Relaxed crystal structures

KBa3Ir6O19 (R3), relaxed in r2SCAN:
{"group": "R3", "cell": {"a": 13.353, "c": 8.143}, "sites": [["K", "3a", 0, 0, 0.3042], ["Ba", "9b", 0.7968, 0.8971, 0.8982], ["Ir", "9b", 0.9397, 0.7204, 0.558], ["Ir", "9b", 0.0596, 0.2783, 0.4388], ["O", "9b", 0.7557, 0.8775, 0.241], ["O", "9b", 0.2443, 0.1225, 0.7572], ["O", "9b", 0.219, 0.0837, 0.4234], ["O", "9b", 0.9761, 0.3102, 0.972], ["O", "9b", 0.0126, 0.6842, 0.0365], ["O", "9b", 0.7899, 0.9208, 0.5666], ["O", "3a", 0, 0, 0.9751]]}

Ag4Ir6O19 (Imm2), relaxed in r2SCAN:
{"group": "Imm2", "cell": {"a": 9.249, "b": 9.358, "c": 9.304}, "sites": [["Ag", "4c", 0.3298, 0, 0], ["Ag", "4d", 0, 0.3368, 0.2], ["Ir", "2a", 0, 0, 0.1993], ["Ir", "2a", 0, 0, 0.5217], ["Ir", "4c", 0.3385, 0, 0.3615], ["Ir", "4d", 0, 0.1643, 0.8556], ["O", "2b", 0, 0.5, 0.004], ["O", "2b", 0, 0.5, 0.3519], ["O", "2b", 0, 0.5, 0.7232], ["O", "4c", 0.1346, 0, 0.8604], ["O", "4c", 0.2023, 0, 0.5122], ["O", "4c", 0.2076, 0, 0.1974], ["O", "4d", 0, 0.1363, 0.3571], ["O", "4d", 0, 0.1539, 0.6541], ["O", "4d", 0, 0.1591, 0.0629], ["O", "8e", 0.1541, 0.2969, 0.8584]]}

RbBa3Ir6O19 (R3), relaxed in r2SCAN:
{"group": "R3", "cell": {"a": 13.406, "c": 8.136}, "sites": [["Rb", "3a", 0, 0, 0.309], ["Ba", "9b", 0.7965, 0.8964, 0.8968], ["Ir", "9b", 0.9394, 0.7203, 0.5578], ["Ir", "9b", 0.0602, 0.2791, 0.4397], ["O", "9b", 0.7548, 0.8764, 0.2411], ["O", "9b", 0.2451, 0.1235, 0.758], ["O", "9b", 0.2217, 0.0839, 0.4252], ["O", "9b", 0.9751, 0.3091, 0.9743], ["O", "9b", 0.014, 0.6842, 0.0346], ["O", "9b", 0.7902, 0.9213, 0.5664], ["O", "3a", 0, 0, 0.9655]]}

K3LaIr6O19 (R3), relaxed in r2SCAN:
{"group": "R3", "cell": {"a": 13.134, "c": 8.244}, "sites": [["La", "3a", 0, 0, 0.2965], ["K", "9b", 0.8015, 0.9046, 0.8997], ["Ir", "9b", 0.9419, 0.7191, 0.5631], ["Ir", "9b", 0.0585, 0.2807, 0.4392], ["O", "9b", 0.7606, 0.8832, 0.249], ["O", "9b", 0.2409, 0.1179, 0.751], ["O", "9b", 0.2135, 0.0845, 0.4243], ["O", "9b", 0.9866, 0.3162, 0.9599], ["O", "9b", 0.009, 0.6848, 0.0455], ["O", "9b", 0.7866, 0.9177, 0.5651], ["O", "3a", 0, 0, 0.056]]}

K3YIr6O19 (R3), relaxed in r2SCAN:
{"group": "R3", "cell": {"a": 12.985, "c": 8.299}, "sites": [["Y", "3a", 0, 0, 0.2978], ["K", "9b", 0.8048, 0.9086, 0.904], ["Ir", "9b", 0.9431, 0.7193, 0.5643], ["Ir", "9b", 0.0566, 0.2791, 0.4364], ["O", "9b", 0.7641, 0.8877, 0.252], ["O", "9b", 0.2391, 0.1145, 0.7471], ["O", "9b", 0.2057, 0.084, 0.4216], ["O", "9b", 0.9923, 0.3199, 0.9509], ["O", "9b", 0.0053, 0.6848, 0.0506], ["O", "9b", 0.784, 0.9151, 0.5671], ["O", "3a", 0, 0, 0.0662]]}

KSr3Ir6O19 (R3), relaxed in r2SCAN:
{"group": "R3", "cell": {"a": 13.287, "c": 7.919}, "sites": [["K", "3a", 0, 0, 0.3033], ["Sr", "9b", 0.8049, 0.8967, 0.8996], ["Ir", "9b", 0.9397, 0.7211, 0.5533], ["Ir", "9b", 0.0608, 0.2793, 0.4392], ["O", "9b", 0.7559, 0.875, 0.2323], ["O", "9b", 0.244, 0.1249, 0.7621], ["O", "9b", 0.2174, 0.0808, 0.4219], ["O", "9b", 0.9755, 0.3052, 0.9765], ["O", "9b", 0.0221, 0.6906, 0.0182], ["O", "9b", 0.791, 0.9212, 0.5745], ["O", "3a", 0, 0, 0.9681]]}

CsBa3Ir6O19 (R3), relaxed in r2SCAN:
{"group": "R3", "cell": {"a": 13.483, "c": 8.125}, "sites": [["Cs", "3a", 0, 0, 0.3075], ["Ba", "9b", 0.796, 0.8954, 0.8944], ["Ir", "9b", 0.939, 0.7205, 0.5575], ["Ir", "9b", 0.0609, 0.2804, 0.4411], ["O", "9b", 0.7528, 0.8738, 0.2409], ["O", "9b", 0.2458, 0.1245, 0.7591], ["O", "9b", 0.2243, 0.0836, 0.4276], ["O", "9b", 0.9735, 0.3075, 0.9779], ["O", "9b", 0.0163, 0.6844, 0.0315], ["O", "9b", 0.7902, 0.9217, 0.566], ["O", "3a", 0, 0, 0.9523]]}

IrO3 (Im-3), relaxed in r2SCAN:
{"group": "Im-3", "cell": {"a": 9.225}, "sites": [["Ir", "12e", 0.1633, 0, 0.5], ["O", "12d", 0.3721, 0, 0], ["O", "24g", 0, 0.3425, 0.2915]]}

RbBa3Ir6O19 (P21), relaxed in r2SCAN:
{"group": "P2_1", "cell": {"a": 9.452, "b": 9.451, "c": 9.451, "beta": 90.34}, "sites": [["Rb", "2a", 0.9047, 0.154, 0.903], ["Ba", "2a", 0.5977, 0.8468, 0.9027], ["Ba", "2a", 0.5949, 0.1532, 0.5967], ["Ba", "2a", 0.9013, 0.847, 0.5958], ["Ir", "2a", 0.0894, 0.4998, 0.7505], ["Ir", "2a", 0.4096, 0.4997, 0.7504], ["Ir", "2a", 0.7498, 0.3399, 0.2503], ["Ir", "2a", 0.7509, 0.6601, 0.2502], ["Ir", "2a", 0.2488, -0.0011, 0.0894], ["Ir", "2a", 0.2516, 0, 0.4095], ["O", "2a", 0.1165, -0.0007, 0.7455], ["O", "2a", 0.3846, 0.001, 0.751], ["O", "2a", 0.7469, 0.3661, 0.7491], ["O", "2a", 0.7496, 0.6343, 0.7507], ["O", "2a", 0.749, -0.0016, 0.1164], ["O", "2a", 0.7506, 0.0013, 0.3845], ["O", "2a", 0.7414, 0.3499, 0.0485], ["O", "2a", 0.7584, 0.652, 0.0464], ["O", "2a", 0.7544, 0.3481, 0.4538], ["O", "2a", 0.7393, 0.6536, 0.4544], ["O", "2a", 0.0476, 0.9916, 0.1015], ["O", "2a", 0.0473, 0.0087, 0.4036], ["O", "2a", 0.4527, 0.0078, 0.0975], ["O", "2a", 0.4556, 0.9926, 0.4031], ["O", "2a", 0.1003, 0.298, 0.7375], ["O", "2a", 0.4031, 0.2954, 0.7592], ["O", "2a", 0.0988, 0.703, 0.7541], ["O", "2a", 0.4039, 0.7038, 0.7431], ["O", "2a", 0.7328, 0.9831, 0.7328]]}

RbBa3Ir6O19 (P-3m1), relaxed in r2SCAN:
{"group": "P-3m1", "cell": {"a": 7.339, "c": 17.73}, "sites": [["Rb", "2d", "1/3", "2/3", 0.0701], ["Ba", "6i", 0.1621, 0.8379, 0.331], ["Ir", "1a", 0, 0, 0], ["Ir", "2d", "1/3", "2/3", 0.6691], ["Ir", "6i", 0.8317, 0.1683, 0.1595], ["Ir", "3f", 0.5, 0, 0.5], ["O", "6i", 0.8707, 0.1293, 0.0568], ["O", "6i", 0.5383, 0.4617, 0.3926], ["O", "6i", 0.206, 0.794, 0.7322], ["O", "6i", 0.1259, 0.8741, 0.1814], ["O", "6i", 0.7939, 0.2061, 0.5207], ["O", "6i", 0.4584, 0.5416, 0.8594], ["O", "2d", "1/3", "2/3", 0.2918]]}
